Relaxed structures: R-3m PtTe(0001) on P6/mmm ZrB2(11-20)

8 cells of PtTe(0001) on 6 of ZrB2(11-20), with [10-10] along [0001]; the film is strained by +3.8% and +3.4% in the plane and −4.2% along its normal. The learned potential PET-MAD placed the film on the substrate, for up to three pairs of terminations. DFT then relaxed up to 6 Å on each side of the interface, with the rest of the substrate held and the rest of the film rigid, and the same atoms of each slab alone.

The interface (96 B, 32 Pt, 32 Te and 48 Zr atoms), relaxed in r2SCAN+rVV10:
208
Lattice="7.0942 0 0 0 16.4436 0 0 0 38.4" pbc="T T F"
Zr 0 2.74 7.458
Zr 3.547 2.74 7.458
Zr 0 8.221 7.458
Zr 3.547 8.221 7.458
Zr 0 13.703 7.458
Zr 3.547 13.703 7.458
B 1.773 0.854 7.592
B 5.32 0.854 7.592
B 1.774 4.626 7.592
B 5.322 4.626 7.592
B 1.773 6.335 7.592
B 5.32 6.335 7.592
B 1.774 10.107 7.592
B 5.322 10.107 7.592
B 1.773 11.817 7.592
B 5.32 11.817 7.592
B 1.774 15.588 7.592
B 5.322 15.588 7.592
Zr 0.001 0 9.07
Zr 3.549 0 9.07
B 1.774 1.835 9.055
B 5.321 1.835 9.055
B 1.775 3.645 9.056
B 5.322 3.645 9.056
Zr 0.001 5.481 9.07
Zr 3.549 5.481 9.07
B 1.774 7.316 9.055
B 5.321 7.316 9.055
B 1.775 9.126 9.056
B 5.322 9.126 9.056
Zr 0.001 10.962 9.07
Zr 3.549 10.962 9.07
B 1.774 12.797 9.055
B 5.321 12.797 9.055
B 1.775 14.607 9.056
B 5.322 14.607 9.056
Zr 0 2.741 10.646
Zr 3.547 2.741 10.646
Zr 0 8.222 10.646
Zr 3.547 8.222 10.646
Zr 0 13.703 10.646
Zr 3.547 13.703 10.646
B 1.773 0.915 10.665
B 5.32 0.915 10.665
B 1.774 4.567 10.664
B 5.321 4.567 10.664
B 1.773 6.396 10.665
B 5.32 6.396 10.665
B 1.774 10.048 10.664
B 5.321 10.048 10.664
B 1.773 11.878 10.665
B 5.32 11.878 10.665
B 1.774 15.529 10.664
B 5.321 15.529 10.664
Zr 0 0 12.236
Zr 3.547 0 12.236
B 1.774 1.827 12.236
B 5.321 1.827 12.236
B 1.774 3.654 12.236
B 5.321 3.654 12.236
Zr 0 5.481 12.236
Zr 3.547 5.481 12.236
B 1.774 7.308 12.236
B 5.321 7.308 12.236
B 1.774 9.135 12.236
B 5.321 9.135 12.236
Zr 0 10.962 12.236
Zr 3.547 10.962 12.236
B 1.774 12.79 12.236
B 5.321 12.79 12.236
B 1.774 14.617 12.236
B 5.321 14.617 12.236
B 1.774 0.914 13.822
B 5.321 0.913 13.82
Zr 3.547 2.742 13.819
Zr 7.093 2.742 13.817
B 1.774 4.57 13.82
B 5.321 4.57 13.822
B 1.773 6.395 13.809
B 5.322 6.393 13.823
Zr 0.002 8.223 13.808
Zr 3.546 8.223 13.807
B 1.774 10.053 13.825
B 5.32 10.051 13.81
B 1.774 11.875 13.825
B 5.32 11.876 13.812
Zr 0.002 13.704 13.811
Zr 3.546 13.704 13.809
B 1.773 15.532 13.811
B 5.322 15.534 13.824
Zr 3.548 0.001 15.399
Zr 7.093 0.008 15.401
B 1.773 1.83 15.408
B 5.322 1.827 15.407
B 1.772 3.657 15.403
B 5.322 3.658 15.41
Zr 0 5.478 15.401
Zr 3.547 5.484 15.399
B 1.772 7.301 15.379
B 5.323 7.311 15.406
B 1.775 9.139 15.409
B 5.318 9.145 15.376
Zr 0.001 10.965 15.403
Zr 3.545 10.966 15.402
B 1.775 12.79 15.411
B 5.318 12.786 15.381
B 1.772 14.627 15.382
B 5.323 14.618 15.407
B 1.781 0.906 17.014
B 5.32 0.877 17.01
Zr 3.545 2.745 17.004
Zr 7.085 2.745 17.024
B 1.777 4.588 17.006
B 5.321 4.609 17.023
B 1.764 6.371 16.953
B 5.338 6.394 17.029
Zr 0 8.227 16.988
Zr 3.541 8.229 16.99
B 5.308 10.073 16.955
B 5.31 11.856 16.965
Zr 0.001 13.703 16.993
Zr 3.538 13.702 16.998
B 5.336 15.536 17.026
B 1.766 15.565 16.959
B 1.785 10.069 17.051
B 1.781 11.858 17.054
B 1.751 7.302 18.399
B 5.313 9.136 18.397
B 5.321 12.805 18.401
B 1.747 14.63 18.405
B 1.791 1.895 18.483
B 5.278 1.865 18.459
B 1.79 3.612 18.469
B 5.277 3.605 18.463
B 5.332 7.434 18.468
B 1.773 9.019 18.482
B 1.763 12.91 18.49
B 5.334 14.504 18.471
Zr 0.014 0.021 18.622
Zr 0.022 5.481 18.632
Zr 3.518 5.562 18.574
Zr 7.033 10.948 18.567
Zr 3.528 16.375 18.585
Zr 3.594 10.964 18.667
Te 5.455 2.845 20.624
Te 1.996 0.941 20.744
Te 5.552 7.001 20.729
Te 1.957 13.055 20.749
Te 5.551 15.072 20.722
Te 1.998 4.733 20.792
Te 1.976 9.029 20.75
Te 5.554 11.079 20.964
Pt 6.747 0.783 21.833
Pt 6.731 4.877 21.847
Pt 3.205 15.19 21.842
Pt 3.207 6.915 21.868
Pt 3.145 11.054 21.919
Pt 3.216 2.827 22.025
Pt 6.752 9.003 21.996
Pt 6.748 13.122 22.025
Pt 4.433 0.753 23.303
Pt 0.796 2.833 23.332
Pt 4.418 4.903 23.318
Pt 0.877 6.915 23.324
Pt 0.888 15.206 23.316
Pt 4.366 9.004 23.355
Pt 0.82 11.059 23.394
Pt 4.347 13.118 23.356
Te 2.039 0.808 24.5
Te 5.535 2.829 24.464
Te 2.021 4.866 24.516
Te 5.58 6.951 24.508
Te 1.991 8.987 24.513
Te 1.98 13.135 24.509
Te 5.587 15.155 24.502
Te 5.497 11.063 24.569
Te 6.83 0.783 27.182
Te 3.283 2.839 27.182
Te 6.83 4.894 27.182
Te 3.283 6.95 27.182
Te 6.83 9.005 27.182
Te 3.283 11.061 27.182
Te 6.83 13.116 27.182
Te 3.283 15.171 27.182
Pt 4.464 0.782 28.346
Pt 0.917 2.838 28.346
Pt 4.464 4.893 28.346
Pt 0.917 6.949 28.346
Pt 4.464 9.004 28.346
Pt 0.917 11.059 28.346
Pt 4.464 13.115 28.346
Pt 0.917 15.17 28.346
Pt 2.096 0.781 29.785
Pt 5.644 2.837 29.785
Pt 2.096 4.892 29.785
Pt 5.644 6.948 29.785
Pt 2.096 9.003 29.785
Pt 5.644 11.059 29.785
Pt 2.096 13.114 29.785
Pt 5.644 15.17 29.785
Te 6.822 0.781 30.917
Te 3.275 2.836 30.917
Te 6.822 4.891 30.917
Te 3.275 6.947 30.917
Te 6.822 9.002 30.917
Te 3.275 11.058 30.917
Te 6.822 13.113 30.917
Te 3.275 15.169 30.917

The strained slab of R-3m PtTe(0001) alone (32 Pt and 32 Te atoms), relaxed in r2SCAN+rVV10:
64
Lattice="7.0942 0 0 0 16.4436 0 0 0 24" pbc="T T F"
Te 2.007 0.807 6.917
Te 5.555 2.863 6.917
Te 2.007 4.918 6.917
Te 5.555 6.974 6.917
Te 2.007 9.029 6.917
Te 5.555 11.085 6.917
Te 2.007 13.14 6.917
Te 5.555 15.195 6.917
Pt 6.731 0.807 8.07
Pt 3.184 2.863 8.07
Pt 6.731 4.918 8.07
Pt 3.184 6.973 8.07
Pt 6.731 9.029 8.07
Pt 3.184 11.084 8.07
Pt 6.731 13.14 8.07
Pt 3.184 15.195 8.07
Pt 4.336 0.807 9.486
Pt 0.789 2.863 9.486
Pt 4.336 4.918 9.486
Pt 0.789 6.974 9.486
Pt 4.336 9.029 9.486
Pt 0.789 11.085 9.486
Pt 4.336 13.14 9.486
Pt 0.789 15.195 9.486
Te 1.962 0.807 10.677
Te 5.509 2.863 10.677
Te 1.962 4.918 10.677
Te 5.509 6.974 10.677
Te 1.962 9.029 10.677
Te 5.509 11.085 10.677
Te 1.962 13.14 10.677
Te 5.509 15.195 10.677
Te 6.733 0.806 13.339
Te 3.186 2.861 13.339
Te 6.733 4.917 13.339
Te 3.186 6.972 13.339
Te 6.733 9.027 13.339
Te 3.186 11.083 13.339
Te 6.733 13.138 13.339
Te 3.186 15.194 13.339
Pt 4.367 0.804 14.504
Pt 0.82 2.86 14.504
Pt 4.367 4.915 14.504
Pt 0.82 6.971 14.504
Pt 4.367 9.026 14.504
Pt 0.82 11.082 14.504
Pt 4.367 13.137 14.504
Pt 0.82 15.193 14.504
Pt 1.999 0.804 15.943
Pt 5.547 2.859 15.943
Pt 1.999 4.915 15.943
Pt 5.547 6.97 15.943
Pt 1.999 9.025 15.943
Pt 5.547 11.081 15.943
Pt 1.999 13.136 15.943
Pt 5.547 15.192 15.943
Te 6.725 0.803 17.075
Te 3.178 2.858 17.075
Te 6.725 4.914 17.075
Te 3.178 6.969 17.075
Te 6.725 9.025 17.075
Te 3.178 11.08 17.075
Te 6.725 13.136 17.075
Te 3.178 15.191 17.075
